Relaxed crystal structures

DyBO3 (Ama2), relaxed in r2SCAN+rVV10:
{"group": "Ama2", "cell": {"a": 8.498, "b": 6.373, "c": 4.283}, "sites": [["Dy", "4a", 0, 0, 0], ["B", "4b", 0.25, 0.1369, 0.4317], ["O", "4b", 0.25, 0.0751, 0.1269], ["O", "8c", 0.1038, 0.1686, 0.5656]]}

DyAlO3 (P63cm), relaxed in r2SCAN+rVV10:
{"group": "P6_3cm", "cell": {"a": 5.91, "c": 11.461}, "sites": [["Dy", "2a", 0, 0, 0.272], ["Dy", "4b", "1/3", "2/3", 0.2282], ["Al", "6c", 0.3345, 0, -0.0042], ["O", "6c", 0.3051, 0, 0.1529], ["O", "6c", 0.6395, 0, 0.3391], ["O", "2a", 0, 0, 0.4765], ["O", "4b", "1/3", "2/3", 0.011]]}

DyB3O6 (C2/c), relaxed in r2SCAN+rVV10:
{"group": "I2/a", "cell": {"a": 7.766, "b": 7.932, "c": 6.114, "beta": 94.19}, "sites": [["Dy", "4e", 0.25, 0.0503, 0], ["B", "4e", 0.25, 0.4681, 0], ["B", "8f", 0.9733, 0.3123, 0.8835], ["O", "8f", 0.145, 0.3562, 0.8495], ["O", "8f", 0.3511, 0.5615, 0.853], ["O", "8f", 0.9475, 0.1545, 0.9434]]}

LaB3O6 (C2/c), no spin, relaxed in r2SCAN+rVV10:
{"group": "I2/a", "cell": {"a": 7.936, "b": 8.157, "c": 6.469, "beta": 93.98}, "sites": [["La", "4e", 0.25, 0.0522, 0], ["B", "4e", 0.25, 0.4708, 0], ["B", "8f", 0.9755, 0.3192, 0.8955], ["O", "8f", 0.1434, 0.3629, 0.8593], ["O", "8f", 0.3527, 0.5615, 0.8629], ["O", "8f", 0.9497, 0.1657, 0.955]]}

DyB3O6 (P21/c), relaxed in r2SCAN+rVV10:
{"group": "P2_1/c", "cell": {"a": 9.988, "b": 11.177, "c": 4.301, "beta": 103.4}, "sites": [["Dy", "4e", 0.1829, 0.0013, 0.7433], ["B", "4e", 0.065, 0.1941, 0.2149], ["B", "4e", 0.7576, 0.1904, 0.7958], ["B", "4e", 0.4364, 0.207, 0.9304], ["O", "4e", 0.035, 0.0875, 0.3178], ["O", "4e", 0.0789, 0.2025, 0.8999], ["O", "4e", 0.7681, 0.0781, 0.7073], ["O", "4e", 0.7629, 0.2058, 0.1231], ["O", "4e", 0.3396, 0.1276, 0.7973], ["O", "4e", 0.4909, 0.2105, 0.2586]]}

DyB3O6 (R-3), relaxed in r2SCAN+rVV10:
{"group": "R-3", "cell": {"a": 6.564, "c": 17.919}, "sites": [["Dy", "6c", 0, 0, 0.3532], ["B", "18f", 0.2242, 0.0322, 0.0896], ["O", "18f", 0.4152, 0.0464, 0.0592], ["O", "18f", 0.1929, 0.2242, 0.1004]]}

DyB3O6 (C2), relaxed in r2SCAN+rVV10:
{"group": "C2", "cell": {"a": 6.09, "b": 5.906, "c": 6.43, "beta": 107.83}, "sites": [["Dy", "2b", 0, 0.73, 0.5], ["B", "2a", 0, -0.0246, 0], ["B", "4c", 0.7277, 0.1384, 0.193], ["O", "4c", 0.8195, 0.1163, 0.0296], ["O", "4c", 0.0961, 0.8319, 0.1952], ["O", "4c", 0.7401, 0.9982, 0.3663]]}

DyB3O6 (P1), relaxed in r2SCAN+rVV10:
{"group": "P1", "cell": {"a": 4.192, "b": 4.319, "c": 6.358, "alpha": 97.97, "beta": 107.05, "gamma": 88.86}, "sites": [["Dy", "1a", 0.27, 0.73, 0.5], ["B", "1a", -0.0746, 0.8787, -0.0654], ["B", "1a", 0.5147, 0.7876, 0.1381], ["B", "1a", 0.0394, 0.3436, 0.7468], ["O", "1a", 0.5934, 0.8293, -0.0486], ["O", "1a", -0.0474, 0.1944, 0.8931], ["O", "1a", 0.1827, 0.8214, 0.1367], ["O", "1a", -0.0468, 0.6587, 0.7413], ["O", "1a", 0.7111, 0.7141, 0.3335], ["O", "1a", 0.2048, 0.2366, 0.595]]}

DyB3O6 (C2/c), relaxed in r2SCAN+rVV10:
{"group": "I2/a", "cell": {"a": 7.784, "b": 7.553, "c": 13.948, "beta": 74.7}, "sites": [["Dy", "8f", 0.3236, 0.0505, 0.1191], ["B", "8f", 0.3146, 0.4725, 0.1587], ["B", "8f", 1.0788, 0.3072, 0.0806], ["B", "8f", 0.5633, 0.3119, 0.1935], ["O", "8f", 0.2418, 0.3446, 0.0995], ["O", "8f", 0.444, 0.5787, 0.0942], ["O", "8f", 1.0655, 0.1329, 0.0525], ["O", "8f", 0.3844, 0.3609, 0.2277], ["O", "8f", 0.1758, 0.5759, 0.2268], ["O", "8f", 0.6073, 0.1692, 0.1362]]}

DyAl(BO3)2 (C2), relaxed in r2SCAN+rVV10:
{"group": "C2", "cell": {"a": 5.609, "b": 5.426, "c": 7.273, "beta": 112.33}, "sites": [["Dy", "2a", 0, 0, 0], ["Al", "2b", 0, 0.1942, 0.5], ["B", "4c", 0.0134, 0.5135, 0.2803], ["O", "4c", 0.0985, 0.2787, 0.7681], ["O", "4c", 0.1132, 0.7018, 0.8385], ["O", "4c", 0.2192, 0.5107, 0.458]]}

LaAl(BO3)2 (C2), no spin, relaxed in r2SCAN+rVV10:
{"group": "C2", "cell": {"a": 6.123, "b": 5.919, "c": 7.179, "beta": 115.64}, "sites": [["La", "2a", 0, 0, 0], ["Al", "2b", 0, 0.1818, 0.5], ["B", "4c", 0.0252, 0.5232, 0.2914], ["O", "4c", 0.0886, 0.3095, 0.75], ["O", "4c", 0.1004, 0.6946, 0.8351], ["O", "4c", 0.2411, 0.5296, 0.4609]]}

Dy2GeI2 (P-3m1), relaxed in r2SCAN+rVV10:
{"group": "P-3m1", "cell": {"a": 4.198, "c": 10.564}, "sites": [["Dy", "2d", "1/3", "2/3", 0.1464], ["I", "2d", "1/3", "2/3", 0.6648], ["Ge", "1a", 0, 0, 0]]}
